Relaxed point defects in ScHfSn (P4/nmm)

Each is one defect in a periodic cell, named by the atoms that it adds and removes. Nearby atoms may have rearranged, and its site needn't be the most stable one. Unless it was free, the lattice is the bulk crystal's, which may come from another functional.

One Sc vacancy (Hf16Sc15Sn16, net moment 4.3 μB), relaxed in r2SCAN:
47
Lattice="0 -8.4677 7.8103 -8.4677 0 7.8103 -16.9354 -16.9354 15.6207" pbc="T T T"
Sc -5.308 -5.308 5.205
Sc -1.053 -5.298 5.216
Sc -5.298 -1.053 5.216
Sn -3.175 -3.175 5.613
Hf -5.295 -7.409 7.813
Hf -7.409 -5.295 7.813
Sn -9.526 -9.526 10.008
Sn -5.293 -9.526 10.008
Sn -9.526 -5.293 10.008
Sc -7.409 -7.409 10.413
Sc -13.766 -13.766 13.027
Sc -9.511 -13.775 13.015
Sc -13.775 -9.511 13.015
Sc -9.52 -9.52 13.027
Sn -11.643 -11.643 13.423
Sn -7.409 -11.641 13.416
Sn -11.641 -7.409 13.416
Sn -7.409 -7.409 13.439
Hf -13.76 -15.877 15.632
Hf -9.523 -15.877 15.623
Hf -15.877 -13.76 15.632
Hf -11.649 -13.762 15.621
Hf -13.762 -11.649 15.621
Hf -9.524 -11.638 15.621
Hf -15.877 -9.523 15.623
Hf -11.638 -9.524 15.621
Sn -17.972 -17.972 17.815
Sn -13.782 -17.972 17.815
Sn -17.972 -13.782 17.815
Sn -13.782 -13.782 17.815
Sc -11.661 -15.877 18.21
Sc -15.877 -11.661 18.21
Sc -11.643 -11.643 18.203
Sc -17.978 -17.978 20.826
Sn -15.877 -20.113 21.227
Sn -20.113 -15.877 21.227
Sn -15.877 -15.877 21.224
Hf -17.994 -24.345 23.442
Hf -20.105 -22.23 23.431
Hf -22.23 -20.105 23.431
Hf -17.992 -20.116 23.431
Hf -24.345 -17.994 23.442
Hf -20.116 -17.992 23.431
Sn -22.228 -22.228 25.629
Sc -20.093 -24.345 26.02
Sc -24.345 -20.093 26.02
Sc -20.111 -20.111 26.013

One Hf vacancy (Hf15Sc16Sn16), relaxed in r2SCAN:
47
Lattice="0 -8.4677 7.8103 -8.4677 0 7.8103 -16.9354 -16.9354 15.6207" pbc="T T T"
Sc -5.292 -5.279 5.23
Sc -1.053 -5.295 5.216
Sc -5.292 -1.032 5.176
Sn -3.176 -3.141 5.638
Hf -5.292 -7.409 7.81
Hf -7.409 -5.293 7.81
Hf -3.176 -5.293 7.81
Sn -9.56 -9.526 9.983
Sn -5.292 -9.532 10.004
Sn -9.56 -5.293 9.983
Sc -7.422 -7.409 10.391
Sc -13.76 -13.786 12.986
Sc -9.532 -13.763 13.027
Sc -13.76 -9.539 13.04
Sc -9.521 -9.523 13.027
Sn -11.643 -11.677 13.448
Sn -7.409 -11.609 13.448
Sn -11.637 -7.409 13.427
Sn -7.405 -7.409 13.385
Hf -9.543 -15.877 15.613
Hf -15.746 -13.891 15.621
Hf -11.774 -13.891 15.621
Hf -13.76 -11.66 15.628
Hf -9.526 -11.643 15.621
Hf -15.876 -9.526 15.621
Hf -11.644 -9.526 15.621
Sn -17.96 -17.994 17.793
Sn -17.96 -13.76 17.793
Sn -13.76 -17.99 17.857
Sn -13.76 -13.764 17.857
Sc -15.874 -11.648 18.215
Sc -11.646 -11.648 18.215
Sc -15.851 -15.877 18.255
Sc -11.669 -15.877 18.255
Sc -17.999 -17.991 20.837
Sn -20.115 -15.877 21.195
Sn -15.883 -15.877 21.237
Sn -15.877 -20.145 21.258
Hf -17.977 -24.345 23.423
Hf -22.228 -20.094 23.439
Hf -17.994 -20.111 23.431
Hf -24.213 -17.863 23.431
Hf -20.242 -17.863 23.431
Sn -22.228 -22.222 25.625
Sc -20.098 -24.345 26.012
Sc -24.342 -20.105 26.025
Sc -20.114 -20.105 26.025

One Sn vacancy (Hf16Sc16Sn15, net moment 2.2 μB), relaxed in r2SCAN:
47
Lattice="0 -8.4677 7.8103 -8.4677 0 7.8103 -16.9354 -16.9354 15.6207" pbc="T T T"
Sc -5.254 -5.254 5.232
Sc -1.059 -5.292 5.213
Sc -5.292 -1.059 5.213
Sn -3.175 -3.175 5.626
Hf -5.312 -7.409 7.787
Hf -7.409 -5.312 7.787
Hf -3.182 -5.303 7.82
Hf -5.303 -3.182 7.82
Sn -9.518 -9.518 10.009
Sn -5.3 -9.518 10.009
Sn -9.518 -5.3 10.009
Sc -7.409 -7.409 10.397
Sc -13.76 -13.76 13.024
Sc -9.565 -13.721 13.042
Sc -13.721 -9.565 13.042
Sc -9.527 -9.527 13.024
Sn -7.409 -11.665 13.408
Sn -11.643 -11.643 13.437
Sn -11.665 -7.409 13.408
Sn -7.409 -7.409 13.408
Hf -13.767 -15.877 15.619
Hf -9.507 -15.877 15.598
Hf -15.877 -13.767 15.619
Hf -11.636 -13.771 15.63
Hf -13.771 -11.636 15.63
Hf -9.515 -11.65 15.63
Hf -15.877 -9.507 15.598
Hf -11.65 -9.515 15.63
Sn -17.989 -17.989 17.828
Sn -13.765 -17.989 17.828
Sn -17.989 -13.765 17.828
Sn -13.765 -13.765 17.828
Sc -15.877 -15.877 18.201
Sc -11.651 -15.877 18.216
Sc -15.877 -11.651 18.216
Sc -11.643 -11.643 18.211
Sc -18.033 -18.033 20.853
Sn -15.877 -20.089 21.218
Sn -20.089 -15.877 21.218
Hf -17.987 -24.345 23.429
Hf -17.983 -20.104 23.441
Hf -24.345 -17.987 23.429
Hf -20.104 -17.983 23.441
Sn -22.236 -22.236 25.63
Sc -20.103 -24.345 26.027
Sc -24.345 -20.103 26.027
Sc -20.111 -20.111 26.021
